Relaxed surfaces of Ge2I2Te (R-3m)

Miller indices refer to the conventional cell with roughly a = 4.2 Å, c = 31.0 Å. A slab's termination, or an adsorbate's site, needn't be the most stable one. Unless it was free, the lattice is the bulk crystal's, which may come from another functional.

A (0001) slab (4 Ge, 4 I and 2 Te atoms), relaxed in r2SCAN+rVV10:
10
Lattice="4.2114 0 0 -2.1057 3.6472 0 0 0 31.5631" pbc="T T F"
I 0 0 7.134
Ge 2.106 1.216 8.888
Te 0 2.431 10.607
Ge 0 0 12.319
I 2.106 1.216 14.075
I 0 2.431 17.488
Ge 0 0 19.244
Te 2.106 1.216 20.956
Ge 0 2.431 22.675
I 0 0 24.429

A (0 1 -1 11) slab (12 Ge, 12 I and 6 Te atoms), relaxed in r2SCAN+rVV10:
30
Lattice="4.2114 0 0 2.1057 16.8974 0 0 0 27.9583" pbc="T T F"
I 4.213 4.011 7.025
Ge 2.106 6.308 7.891
Te 4.212 8.208 8.255
Ge 2.104 10.363 9.227
I 2.108 1.188 9.257
Ge 4.214 3.171 9.644
I 4.21 12.264 9.567
Te 2.106 5.299 10.463
Ge 4.212 7.256 10.87
I 2.106 15.24 11.652
I 2.105 9.439 11.79
Ge 2.106 0.509 12.438
Te 4.211 2.458 12.841
Ge 2.104 4.546 13.639
I 4.212 12.426 13.896
I 4.21 6.515 14.063
Ge 2.107 14.395 14.32
Te 4.212 16.483 15.117
Ge 4.211 1.535 15.521
I 2.106 9.502 16.169
I 2.106 3.701 16.306
Ge 4.211 11.685 17.089
Te 2.105 13.642 17.495
Ge 4.209 15.77 18.314
I 4.213 6.677 18.391
I 4.209 0.855 18.702
Ge 2.108 8.578 18.731
Te 4.21 10.733 19.704
Ge 2.106 12.633 20.068
I 4.21 14.93 20.934

A (01-18) slab (12 Ge, 12 I and 6 Te atoms), relaxed in r2SCAN+rVV10:
30
Lattice="4.2114 0 0 0 14.1872 0 0 0 28.7835" pbc="T T F"
I 0 4.79 7.071
Ge 2.106 7.169 7.578
Te 0 9.112 7.631
Ge 2.106 11.391 8.229
I 0 13.33 8.269
I 2.106 2.386 9.722
Ge 0 4.401 9.809
Te 2.106 6.615 10.279
Ge 0 8.619 10.359
I 2.106 10.903 10.907
I 0 14.123 12.484
Ge 2.106 2.198 12.939
Te 0 4.183 13.049
Ge 2.106 6.365 13.541
I 0 8.384 13.671
I 2.106 11.675 15.112
Ge 0 13.694 15.243
Te 2.106 1.689 15.734
Ge 0 3.674 15.845
I 2.106 5.936 16.299
I 0 9.156 17.877
Ge 2.106 11.44 18.424
Te 0 13.444 18.504
Ge 2.106 1.471 18.975
I 0 3.486 19.061
I 2.106 6.729 20.514
Ge 0 8.668 20.555
Te 2.106 10.947 21.152
Ge 0 12.89 21.205
I 2.106 1.082 21.713
